Relaxed structures from a DFT study of interstitial Cu at the perfect screw dislocation in Ge (Fd-3m)

They can include metastable forms and reference structures, such as a clean host or a free molecule. Learned potentials proposed many of the starting structures, and made any amorphous part.

The defect in the dipole's cell (CuGe576, charge +1), relaxed in r2SCAN:
577
Lattice="21.2816 -19.7002 2.0054 20.7081 19.7002 -2.014 0 0 16.0607" pbc="T T T"
Ge 30.174 10.255 -1.002
Ge 27.839 9.483 -0.773
Ge 13.867 6.904 -0.661
Ge 13.873 9.363 -0.728
Ge 25.523 6.198 -0.563
Ge 16.19 10.205 -0.583
Ge 23.176 10.286 -0.567
Ge 25.489 13.591 -0.606
Ge 18.555 6.139 -0.489
Ge 20.869 6.984 -0.479
Ge 20.859 9.443 -0.523
Ge 16.19 12.666 -0.548
Ge 23.169 12.748 -0.513
Ge 18.505 13.507 -0.47
Ge 18.587 3.682 -0.343
Ge 18.48 15.965 -0.332
Ge 20.785 16.823 -0.31
Ge 14.19 -0.473 0.049
Ge 16.447 0.381 -0.033
Ge 40.81 0.407 0.012
Ge 30.004 0.595 -0.019
Ge 20.717 19.278 -0.049
Ge 5.839 0.472 0.088
Ge 25.747 -3.665 0.407
Ge 14.115 -2.937 0.374
Ge 5.715 2.92 0.376
Ge 36.066 3.625 0.409
Ge 33.742 2.764 0.545
Ge 28.07 -2.825 0.55
Ge 8.048 3.67 0.631
Ge 11.827 -6.293 0.749
Ge 11.836 -3.874 0.669
Ge 8.046 6.15 0.732
Ge 30.458 -6.971 0.865
Ge 31.354 6.973 0.879
Ge 10.36 9.42 1.007
Ge 31.36 9.435 0.953
Ge 9.473 -6.985 1.086
Ge 10.361 6.952 1.089
Ge 32.768 -6.161 1.222
Ge 29.002 6.273 1.21
Ge 12.695 10.196 1.23
Ge 32.774 -3.667 1.31
Ge 28.989 3.846 1.279
Ge 26.677 10.292 1.286
Ge 26.676 12.76 1.349
Ge 7.065 -2.774 1.441
Ge 12.753 2.799 1.404
Ge 15.052 6.107 1.395
Ge 17.364 9.401 1.44
Ge 24.351 9.473 1.423
Ge 15.014 13.483 1.446
Cu 31.662 -0.248 1.491
Ge 15.071 3.645 1.549
Ge 22.042 6.17 1.536
Ge 17.372 6.942 1.491
Ge 24.357 7.014 1.456
Ge 19.681 10.243 1.484
Ge 19.672 12.701 1.531
Ge 21.985 13.546 1.52
Ge 4.751 -3.641 1.565
Ge 35.112 -2.943 1.591
Ge 26.707 2.924 1.584
Ge 10.754 -0.566 1.675
Ge 19.76 2.858 1.7
Ge 22.066 3.71 1.676
Ge 21.952 16.003 1.666
Ge 34.981 -0.499 1.924
Ge 26.641 0.465 1.927
Ge 17.54 -0.453 2.036
Ge 24.38 -0.398 1.998
Ge 2.291 0.44 1.992
Ge 12.971 0.371 1.964
Ge 19.841 0.405 1.982
Ge 37.305 0.387 1.999
Ge 6.974 -0.34 2.117
Ge 20.04 -16.838 2.28
Ge 22.347 -15.983 2.3
Ge 22.234 -3.699 2.303
Ge 17.594 -2.909 2.278
Ge 24.541 -2.846 2.346
Ge 22.321 -13.524 2.436
Ge 19.953 -7.001 2.44
Ge 22.268 -6.157 2.449
Ge 15.287 -3.754 2.384
Ge 37.256 2.833 2.365
Ge 4.545 3.741 2.389
Ge 17.656 -12.765 2.48
Ge 24.637 -12.684 2.512
Ge 17.647 -10.303 2.53
Ge 24.635 -10.223 2.545
Ge 19.965 -9.461 2.485
Ge 15.301 -6.211 2.524
Ge 15.332 -13.605 2.573
Ge 26.957 -6.918 2.619
Ge 10.626 -2.892 2.616
Ge 12.986 -9.494 2.738
Ge 26.953 -9.378 2.684
Ge 12.988 -7.044 2.743
Ge 29.318 -3.644 2.685
Ge 32.55 3.651 2.674
Ge 29.297 -6.122 2.81
Ge 9.2 3.007 2.764
Ge 32.546 6.12 2.81
Ge 9.103 0.597 3.05
Ge 30.176 10.267 3.019
Ge 30.095 0.602 3.127
Ge 33.981 -7.048 3.226
Ge 8.3 -6.129 3.165
Ge 30.201 3.02 3.209
Ge 11.55 6.114 3.168
Ge 8.316 -3.654 3.285
Ge 31.619 -2.826 3.342
Ge 11.553 3.643 3.314
Ge 27.846 7.018 3.281
Ge 13.866 9.398 3.291
Ge 27.847 9.48 3.27
Ge 13.873 6.932 3.359
Ge 16.191 10.213 3.431
Ge 23.173 10.278 3.446
Ge 25.484 13.579 3.397
Ge 18.547 6.131 3.523
Ge 25.523 6.203 3.46
Ge 20.863 6.977 3.532
Ge 20.855 9.436 3.489
Ge 16.184 12.672 3.465
Ge 23.166 12.738 3.499
Ge 18.498 13.515 3.545
Ge 36.288 -3.758 3.598
Ge 3.547 -2.837 3.634
Ge 16.263 2.818 3.616
Ge 25.54 3.745 3.589
Ge 38.595 -2.912 3.698
Ge 23.235 2.893 3.705
Ge 18.575 3.671 3.668
Ge 18.476 15.975 3.687
Ge 20.78 16.827 3.71
Ge 38.534 -0.455 3.95
Ge 27.945 -0.379 3.889
Ge 3.381 -0.393 3.987
Ge 21.002 -0.422 4.02
Ge 16.309 0.372 3.988
Ge 23.285 0.439 3.99
Ge 40.836 0.405 3.995
Ge 20.698 19.281 3.992
Ge 13.99 -0.489 4.099
Ge 33.979 0.385 4.062
Ge 5.638 0.459 4.068
Ge 23.522 -16.807 4.279
Ge 18.865 -16.024 4.323
Ge 18.762 -3.731 4.303
Ge 21.068 -2.877 4.278
Ge 18.789 -6.189 4.441
Ge 25.734 -3.652 4.422
Ge 14.112 -2.937 4.388
Ge 31.772 -0.549 4.448
Ge 5.713 2.922 4.392
Ge 36.074 3.654 4.439
Ge 18.833 -13.564 4.466
Ge 25.808 -13.502 4.521
Ge 21.151 -12.72 4.454
Ge 21.14 -10.26 4.495
Ge 23.459 -9.419 4.537
Ge 16.475 -7.028 4.519
Ge 23.449 -6.958 4.483
Ge 28.057 -2.808 4.544
Ge 14.167 -12.783 4.631
Ge 16.48 -9.487 4.554
Ge 25.77 -6.117 4.58
Ge 11.779 -3.686 4.646
Ge 33.755 2.815 4.587
Ge 28.13 -12.687 4.695
Ge 14.165 -10.327 4.696
Ge 28.13 -10.229 4.708
Ge 7.992 3.859 4.686
Ge 11.782 -6.166 4.75
Ge 8.001 6.279 4.763
Ge 30.468 -6.985 4.887
Ge 31.358 6.955 4.888
Ge 30.459 -9.447 4.962
Ge 10.364 9.427 5.023
Ge 31.357 9.422 4.964
Ge 9.467 -6.966 5.112
Ge 10.356 6.966 5.098
Ge 32.821 -6.287 5.216
Ge 29.041 6.16 5.242
Ge 32.841 -3.86 5.283
Ge 29.037 3.68 5.344
Ge 12.694 10.208 5.273
Ge 26.66 10.315 5.297
Ge 7.074 -2.816 5.422
Ge 15.05 6.091 5.407
Ge 24.345 9.473 5.439
Ge 26.659 12.771 5.367
Ge 12.763 2.76 5.451
Ge 22.033 6.173 5.55
Ge 17.37 6.937 5.506
Ge 24.348 7.013 5.472
Ge 17.364 9.399 5.454
Ge 19.682 10.242 5.497
Ge 19.674 12.703 5.541
Ge 15.019 13.48 5.471
Ge 21.99 13.55 5.532
Ge 4.756 -3.661 5.566
Ge 35.119 -2.934 5.609
Ge 26.709 2.92 5.602
Ge 15.08 3.624 5.568
Ge 9.07 0.55 5.691
Ge 19.753 2.859 5.711
Ge 22.058 3.715 5.686
Ge 21.962 16.011 5.678
Ge 26.818 0.471 5.907
Ge 17.535 -0.455 6.001
Ge 35.205 -0.475 5.962
Ge 6.854 -0.388 5.983
Ge 24.502 -0.392 6.005
Ge 19.818 0.404 5.969
Ge 37.458 0.382 6.027
Ge 12.853 0.326 6.128
Ge 2.29 0.437 6.058
Ge 20.047 -16.842 6.289
Ge 22.354 -15.993 6.31
Ge 22.243 -3.69 6.322
Ge 17.586 -2.91 6.284
Ge 22.327 -13.533 6.449
Ge 15.282 -3.759 6.402
Ge 24.555 -2.838 6.373
Ge 37.284 2.826 6.371
Ge 4.542 3.74 6.402
Ge 17.662 -12.751 6.499
Ge 24.642 -12.693 6.526
Ge 17.652 -10.292 6.548
Ge 19.97 -9.452 6.504
Ge 19.959 -6.993 6.459
Ge 15.301 -6.217 6.531
Ge 22.275 -6.15 6.467
Ge 15.343 -13.587 6.602
Ge 24.632 -10.234 6.559
Ge 26.947 -6.957 6.627
Ge 9.201 2.874 6.632
Ge 12.98 -9.494 6.722
Ge 26.958 -9.422 6.693
Ge 12.979 -7.034 6.707
Ge 29.27 -3.676 6.681
Ge 32.512 3.641 6.719
Ge 29.273 -6.145 6.82
Ge 10.627 -3.02 6.779
Ge 32.527 6.117 6.835
Ge 30.173 10.255 7.028
Ge 10.725 -0.611 7.064
Ge 31.754 -0.647 7.073
Ge 8.279 -6.125 7.19
Ge 31.627 -3.061 7.229
Ge 11.529 6.108 7.176
Ge 27.833 7.033 7.249
Ge 33.981 -7.035 7.286
Ge 8.276 -3.656 7.333
Ge 11.512 3.635 7.298
Ge 13.873 9.36 7.3
Ge 27.839 9.484 7.255
Ge 30.199 2.878 7.366
Ge 13.867 6.902 7.367
Ge 16.189 10.204 7.446
Ge 25.487 13.592 7.423
Ge 18.554 6.14 7.54
Ge 25.522 6.196 7.467
Ge 20.858 9.444 7.507
Ge 23.175 10.287 7.463
Ge 16.19 12.664 7.482
Ge 23.167 12.749 7.517
Ge 36.291 -3.763 7.606
Ge 3.566 -2.84 7.64
Ge 16.281 2.828 7.643
Ge 25.533 3.738 7.607
Ge 20.868 6.984 7.551
Ge 18.504 13.507 7.561
Ge 38.592 -2.91 7.725
Ge 23.226 2.893 7.711
Ge 18.586 3.682 7.686
Ge 18.48 15.965 7.701
Ge 20.784 16.823 7.724
Ge 33.879 0.325 7.925
Ge 38.553 -0.458 8.014
Ge 3.515 -0.392 8.013
Ge 20.977 -0.422 8.01
Ge 27.845 -0.395 8.029
Ge 16.447 0.382 7.997
Ge 23.276 0.437 7.957
Ge 40.828 0.408 8.041
Ge 20.713 19.277 7.99
Ge 14.189 -0.473 8.079
Ge 5.835 0.471 8.119
Ge 23.516 -16.805 8.305
Ge 18.878 -16.017 8.335
Ge 18.754 -3.726 8.314
Ge 21.06 -2.875 8.289
Ge 30.052 0.56 8.322
Ge 25.745 -3.668 8.439
Ge 14.115 -2.937 8.404
Ge 5.713 2.92 8.406
Ge 36.079 3.63 8.438
Ge 18.843 -13.56 8.477
Ge 25.809 -13.503 8.546
Ge 21.157 -12.719 8.465
Ge 21.144 -10.261 8.508
Ge 16.465 -7.028 8.536
Ge 23.449 -6.963 8.499
Ge 18.781 -6.185 8.455
Ge 14.151 -12.771 8.65
Ge 16.474 -9.487 8.571
Ge 23.46 -9.421 8.55
Ge 25.769 -6.13 8.592
Ge 28.063 -2.823 8.582
Ge 33.765 2.764 8.565
Ge 14.147 -10.303 8.709
Ge 11.836 -3.874 8.7
Ge 8.046 3.668 8.661
Ge 28.123 -12.669 8.762
Ge 28.124 -10.216 8.755
Ge 11.827 -6.293 8.779
Ge 8.045 6.147 8.763
Ge 30.463 -6.982 8.898
Ge 31.352 6.975 8.91
Ge 30.462 -9.447 8.98
Ge 10.359 9.414 9.039
Ge 31.36 9.437 8.983
Ge 9.473 -6.984 9.116
Ge 10.36 6.947 9.12
Ge 28.998 6.283 9.24
Ge 32.786 -6.202 9.252
Ge 32.802 -3.734 9.343
Ge 28.986 3.862 9.312
Ge 12.698 10.179 9.264
Ge 26.675 10.295 9.313
Ge 12.753 2.799 9.435
Ge 15.05 6.109 9.427
Ge 26.674 12.763 9.377
Ge 7.064 -2.774 9.471
Ge 17.371 6.942 9.522
Ge 24.355 7.014 9.484
Ge 17.363 9.401 9.471
Ge 24.35 9.474 9.452
Ge 19.68 10.243 9.515
Ge 15.014 13.476 9.48
Ge 4.75 -3.64 9.595
Ge 35.12 -2.947 9.621
Ge 26.709 2.921 9.615
Ge 15.071 3.647 9.58
Ge 22.041 6.17 9.566
Ge 19.671 12.702 9.562
Ge 21.984 13.546 9.551
Ge 10.754 -0.566 9.705
Ge 19.759 2.859 9.73
Ge 22.064 3.71 9.705
Ge 21.951 16.003 9.699
Ge 35.037 -0.498 9.93
Ge 26.63 0.457 9.943
Ge 24.372 -0.399 10.023
Ge 2.288 0.439 10.028
Ge 12.971 0.371 9.995
Ge 19.838 0.405 10.011
Ge 37.337 0.379 10.026
Ge 17.538 -0.452 10.066
Ge 6.972 -0.34 10.149
Ge 20.045 -16.837 10.31
Ge 22.35 -15.983 10.331
Ge 22.233 -3.7 10.332
Ge 17.594 -2.909 10.308
Ge 15.287 -3.754 10.414
Ge 24.538 -2.845 10.375
Ge 37.266 2.828 10.391
Ge 4.543 3.739 10.421
Ge 22.322 -13.525 10.466
Ge 17.66 -12.762 10.51
Ge 24.637 -12.686 10.542
Ge 19.967 -9.46 10.516
Ge 19.953 -7 10.47
Ge 22.268 -6.157 10.479
Ge 15.34 -13.602 10.603
Ge 17.649 -10.301 10.561
Ge 24.633 -10.226 10.575
Ge 26.952 -6.927 10.648
Ge 15.301 -6.21 10.555
Ge 10.626 -2.891 10.646
Ge 26.95 -9.385 10.715
Ge 29.306 -3.662 10.711
Ge 32.551 3.65 10.693
Ge 12.986 -9.493 10.768
Ge 12.989 -7.043 10.773
Ge 29.29 -6.135 10.839
Ge 9.2 3.007 10.795
Ge 32.548 6.118 10.836
Ge 30.083 0.607 10.937
Ge 30.176 10.27 11.048
Ge 9.102 0.597 11.08
Ge 8.3 -6.128 11.194
Ge 30.2 3.014 11.231
Ge 11.549 6.113 11.2
Ge 33.988 -7.071 11.262
Ge 8.316 -3.653 11.315
Ge 31.629 -2.93 11.346
Ge 11.552 3.642 11.345
Ge 27.839 7.033 11.305
Ge 13.865 9.397 11.329
Ge 27.844 9.49 11.299
Ge 13.873 6.931 11.395
Ge 25.485 13.578 11.427
Ge 25.522 6.205 11.489
Ge 20.855 9.436 11.519
Ge 16.191 10.211 11.464
Ge 23.173 10.277 11.477
Ge 16.184 12.669 11.499
Ge 23.167 12.737 11.529
Ge 36.287 -3.766 11.628
Ge 16.263 2.819 11.647
Ge 25.537 3.747 11.613
Ge 18.547 6.131 11.554
Ge 20.863 6.977 11.563
Ge 18.498 13.515 11.579
Ge 38.59 -2.913 11.733
Ge 3.546 -2.837 11.666
Ge 23.233 2.895 11.735
Ge 18.575 3.672 11.699
Ge 18.473 15.975 11.721
Ge 20.778 16.827 11.743
Ge 27.969 -0.345 11.894
Ge 38.523 -0.458 11.995
Ge 3.379 -0.394 12.022
Ge 16.309 0.373 12.02
Ge 23.28 0.441 12.015
Ge 34.004 0.383 12.049
Ge 40.828 0.402 12.039
Ge 20.695 19.28 12.03
Ge 13.99 -0.488 12.13
Ge 20.999 -0.421 12.05
Ge 5.637 0.459 12.101
Ge 31.8 -0.59 12.172
Ge 23.52 -16.808 12.312
Ge 18.762 -3.73 12.333
Ge 21.068 -2.876 12.308
Ge 18.87 -16.023 12.353
Ge 25.74 -3.644 12.447
Ge 14.113 -2.936 12.419
Ge 5.712 2.922 12.424
Ge 18.837 -13.563 12.495
Ge 21.153 -12.719 12.484
Ge 21.141 -10.258 12.526
Ge 16.475 -7.027 12.55
Ge 23.451 -6.955 12.512
Ge 18.79 -6.188 12.471
Ge 36.079 3.652 12.462
Ge 25.806 -13.505 12.553
Ge 16.481 -9.486 12.584
Ge 23.46 -9.418 12.567
Ge 25.771 -6.112 12.607
Ge 28.057 -2.781 12.559
Ge 33.762 2.809 12.597
Ge 14.169 -12.782 12.658
Ge 28.127 -12.691 12.726
Ge 14.166 -10.327 12.725
Ge 28.126 -10.234 12.738
Ge 11.78 -3.685 12.676
Ge 7.992 3.859 12.718
Ge 11.782 -6.164 12.78
Ge 8.001 6.279 12.794
Ge 30.461 -6.995 12.916
Ge 31.359 6.959 12.912
Ge 30.455 -9.454 12.992
Ge 31.359 9.425 12.992
Ge 9.467 -6.964 13.142
Ge 10.356 6.966 13.129
Ge 10.364 9.427 13.054
Ge 32.818 -6.315 13.247
Ge 32.827 -3.898 13.314
Ge 29.026 3.709 13.335
Ge 29.037 6.179 13.26
Ge 12.691 10.212 13.312
Ge 26.66 10.316 13.33
Ge 15.051 6.09 13.44
Ge 26.659 12.772 13.399
Ge 7.075 -2.816 13.452
Ge 12.764 2.76 13.482
Ge 17.37 6.936 13.538
Ge 24.348 7.013 13.503
Ge 17.365 9.398 13.486
Ge 24.345 9.473 13.47
Ge 19.683 10.241 13.528
Ge 15.016 13.48 13.503
Ge 4.757 -3.662 13.597
Ge 35.098 -2.957 13.635
Ge 26.706 2.927 13.627
Ge 15.08 3.623 13.6
Ge 22.034 6.173 13.581
Ge 19.676 12.702 13.572
Ge 21.992 13.549 13.562
Ge 9.072 0.55 13.721
Ge 19.753 2.86 13.742
Ge 22.058 3.715 13.717
Ge 21.963 16.009 13.708
Ge 26.815 0.477 13.911
Ge 17.536 -0.455 14.032
Ge 35.139 -0.5 14.003
Ge 6.856 -0.388 14.013
Ge 24.5 -0.391 14.028
Ge 19.819 0.405 14.001
Ge 2.288 0.437 14.093
Ge 37.407 0.37 14.069
Ge 12.854 0.326 14.159
Ge 20.044 -16.844 14.323
Ge 22.351 -15.995 14.343
Ge 17.587 -2.909 14.314
Ge 15.282 -3.758 14.432
Ge 22.245 -3.689 14.351
Ge 24.558 -2.837 14.4
Ge 37.269 2.819 14.403
Ge 4.541 3.74 14.434
Ge 22.326 -13.535 14.48
Ge 17.663 -12.751 14.528
Ge 19.97 -9.452 14.534
Ge 19.96 -6.993 14.489
Ge 22.276 -6.149 14.497
Ge 15.344 -13.588 14.629
Ge 24.641 -12.693 14.557
Ge 17.653 -10.292 14.578
Ge 24.63 -10.235 14.589
Ge 15.301 -6.216 14.561
Ge 26.956 -9.422 14.722
Ge 12.979 -7.032 14.737
Ge 26.943 -6.958 14.655
Ge 29.254 -3.674 14.692
Ge 9.202 2.874 14.662
Ge 32.536 3.654 14.732
Ge 12.981 -9.491 14.751
Ge 29.266 -6.143 14.845
Ge 10.627 -3.02 14.809
Ge 31.665 -0.647 14.79
Ge 32.533 6.128 14.859
Ge 10.725 -0.611 15.094
Ge 8.279 -6.125 15.221
Ge 31.604 -3.042 15.225
Ge 11.529 6.108 15.207
Ge 33.974 -7.027 15.328
Ge 30.208 2.952 15.347
Ge 11.512 3.635 15.329
Ge 27.835 7.032 15.28
Ge 8.277 -3.656 15.364
Ge 36.282 -3.764 15.636
Ge 25.534 3.74 15.635
Ge 3.568 -2.84 15.67
Ge 16.282 2.826 15.673
Ge 23.227 2.894 15.742
Ge 38.584 -2.91 15.757
Ge 38.527 -0.458 16.049
Ge 3.52 -0.392 16.042
Ge 20.982 -0.421 16.042
Ge 33.74 0.313 15.979
Ge 23.284 0.437 15.988
Ge 27.808 -0.404 16.059
Ge 23.516 -16.805 16.337
Ge 18.756 -3.724 16.345
Ge 21.062 -2.875 16.319
Ge 18.869 -16.023 16.366
Ge 18.839 -13.565 16.508
Ge 21.153 -12.721 16.495
Ge 21.142 -10.262 16.539
Ge 23.45 -6.961 16.529
Ge 18.782 -6.184 16.485
Ge 25.81 -13.501 16.577
Ge 16.476 -9.485 16.601
Ge 23.46 -9.421 16.581
Ge 16.467 -7.026 16.566
Ge 25.771 -6.127 16.621
Ge 14.156 -12.765 16.677
Ge 14.149 -10.298 16.738
Ge 28.123 -12.666 16.793
Ge 28.125 -10.212 16.785
Ge 30.462 -9.44 17.009
